Relaxed surfaces of Ta5NbC4 (C2/m)

Miller indices refer to the conventional cell with roughly a = 13.7 Å, b = 3.1 Å, c = 6.3 Å, beta = 103.8°. A slab's termination, or an adsorbate's site, needn't be the most stable one. Unless it was free, the lattice is the bulk crystal's, which may come from another functional.

A (11-2) slab (16 C, 4 Nb and 20 Ta atoms), relaxed in RPBE:
40
Lattice="7.0465 0 0 2.8579 8.4135 0 0 0 21.6613" pbc="T T F"
C 7.014 0.09 7.318
C 8.458 4.173 7.348
C 4.254 5.591 7.379
C 7.027 7.062 7.39
Ta 4.949 0.628 7.605
Nb 9.152 6.29 7.584
Ta 4.878 7.619 7.61
Ta 7.756 2.154 7.671
Ta 3.507 3.622 7.681
Ta 6.386 4.975 7.661
C 4.897 0.694 9.712
C 7.693 2.125 9.725
Ta 4.221 5.593 9.708
C 9.181 6.293 9.706
Ta 7.044 6.998 9.696
C 4.924 7.699 9.716
Ta 2.779 1.372 9.781
Ta 5.58 2.795 9.767
Ta 8.448 4.211 9.759
Nb 9.865 8.408 9.77
Ta 4.898 0.715 11.88
C 2.78 1.393 11.95
Nb 7.716 2.092 11.892
C 5.61 2.802 11.945
Ta 9.133 6.289 11.902
Ta 4.955 7.705 11.894
C 9.888 8.376 11.936
Ta 3.49 3.502 11.965
C 8.4 4.208 11.956
Ta 6.313 4.907 11.953
Ta 4.149 5.525 14
Ta 7.027 6.878 13.98
Ta 9.825 8.347 13.99
Ta 2.728 1.459 14.056
Ta 5.656 2.881 14.051
Nb 8.429 4.21 14.077
C 7.709 1.997 14.343
C 3.507 3.438 14.272
C 6.281 4.909 14.282
C 9.123 6.327 14.313

A (11-2) slab with H added as an adsorbate (16 C, 1 H, 4 Nb and 20 Ta atoms), relaxed in RPBE with the first 20 atoms held:
41
Lattice="7.0465 0 0 2.8579 8.4135 0 0 0 21.6613" pbc="T T F"
C 7.014 0.09 6.068
C 8.458 4.173 6.098
C 4.254 5.591 6.129
C 7.027 7.062 6.14
Nb 9.152 6.29 6.334
Ta 4.949 0.628 6.355
Ta 7.756 2.154 6.421
Ta 3.507 3.622 6.431
Ta 6.386 4.975 6.411
Ta 4.878 7.619 6.36
Ta 7.044 6.998 8.446
C 4.897 0.694 8.462
Ta 2.779 1.372 8.531
C 7.693 2.125 8.475
Ta 5.58 2.795 8.517
Ta 8.448 4.211 8.509
Ta 4.221 5.593 8.458
C 9.181 6.293 8.456
C 4.924 7.699 8.466
Nb 9.865 8.408 8.52
Ta 4.898 0.723 10.633
Nb 7.723 2.096 10.64
Ta 4.958 7.699 10.645
C 2.779 1.391 10.709
C 5.611 2.805 10.69
Ta 3.486 3.501 10.715
C 8.394 4.212 10.71
Ta 6.302 4.91 10.697
Ta 9.112 6.292 10.657
C 9.89 8.378 10.682
Ta 4.126 5.522 12.714
Ta 9.823 8.35 12.728
Ta 2.757 1.424 12.83
Ta 5.669 2.894 12.79
Nb 8.422 4.218 12.831
Ta 7.005 6.925 12.815
C 3.508 3.429 13.008
C 6.275 4.931 13.017
C 7.716 1.99 13.086
C 9.113 6.339 13.058
H 6.31 8.396 13.933

A (11-2) slab with H added as an adsorbate (16 C, 1 H, 4 Nb and 20 Ta atoms), relaxed in RPBE with the first 20 atoms held:
41
Lattice="7.0465 0 0 2.8579 8.4135 0 0 0 21.6613" pbc="T T F"
C 7.014 0.09 6.068
C 8.458 4.173 6.098
C 4.254 5.591 6.129
C 7.027 7.062 6.14
Nb 9.152 6.29 6.334
Ta 4.949 0.628 6.355
Ta 7.756 2.154 6.421
Ta 3.507 3.622 6.431
Ta 6.386 4.975 6.411
Ta 4.878 7.619 6.36
Ta 7.044 6.998 8.446
C 4.897 0.694 8.462
Ta 2.779 1.372 8.531
C 7.693 2.125 8.475
Ta 5.58 2.795 8.517
Ta 8.448 4.211 8.509
Ta 4.221 5.593 8.458
C 9.181 6.293 8.456
C 4.924 7.699 8.466
Nb 9.865 8.408 8.52
Ta 4.901 0.714 10.633
Nb 7.719 2.097 10.636
Ta 4.947 7.703 10.639
C 2.782 1.394 10.698
C 5.613 2.801 10.695
Ta 3.495 3.506 10.716
C 8.403 4.207 10.711
Ta 6.313 4.909 10.703
Ta 9.14 6.286 10.657
C 9.889 8.378 10.685
Ta 7.063 6.88 12.742
Ta 9.82 8.352 12.74
Ta 2.731 1.459 12.8
Ta 5.665 2.883 12.799
Nb 8.432 4.204 12.833
Ta 4.149 5.506 12.758
H 4.796 7.708 12.846
C 3.516 3.431 13.028
C 6.29 4.915 13.035
C 7.709 1.996 13.097
C 9.135 6.32 13.069

A (11-2) slab with OH added as an adsorbate (16 C, 1 H, 4 Nb, 1 O and 20 Ta atoms), relaxed in RPBE with the first 20 atoms held:
42
Lattice="7.0465 0 0 2.8579 8.4135 0 0 0 21.6613" pbc="T T F"
C 7.014 0.09 6.068
C 8.458 4.173 6.098
C 4.254 5.591 6.129
C 7.027 7.062 6.14
Nb 9.152 6.29 6.334
Ta 4.949 0.628 6.355
Ta 7.756 2.154 6.421
Ta 3.507 3.622 6.431
Ta 6.386 4.975 6.411
Ta 4.878 7.619 6.36
Ta 7.044 6.998 8.446
C 4.897 0.694 8.462
Ta 2.779 1.372 8.531
C 7.693 2.125 8.475
Ta 5.58 2.795 8.517
Ta 8.448 4.211 8.509
Ta 4.221 5.593 8.458
C 9.181 6.293 8.456
C 4.924 7.699 8.466
Nb 9.865 8.408 8.52
Ta 4.891 0.713 10.647
Nb 7.73 2.097 10.641
Ta 9.115 6.289 10.648
C 2.776 1.394 10.713
C 5.609 2.798 10.683
Ta 3.484 3.497 10.713
C 8.392 4.214 10.706
Ta 6.298 4.907 10.689
Ta 4.96 7.698 10.654
C 2.847 8.378 10.677
Ta 4.122 5.525 12.69
Ta 9.811 8.351 12.72
Ta 5.673 2.905 12.776
Nb 8.418 4.222 12.825
Ta 2.746 1.434 12.858
Ta 7.008 6.929 12.884
C 3.505 3.425 13.004
C 6.277 4.945 13.018
C 9.103 6.336 13.048
C 7.716 1.997 13.079
O 6.256 8.356 14.324
H 5.452 7.957 14.708
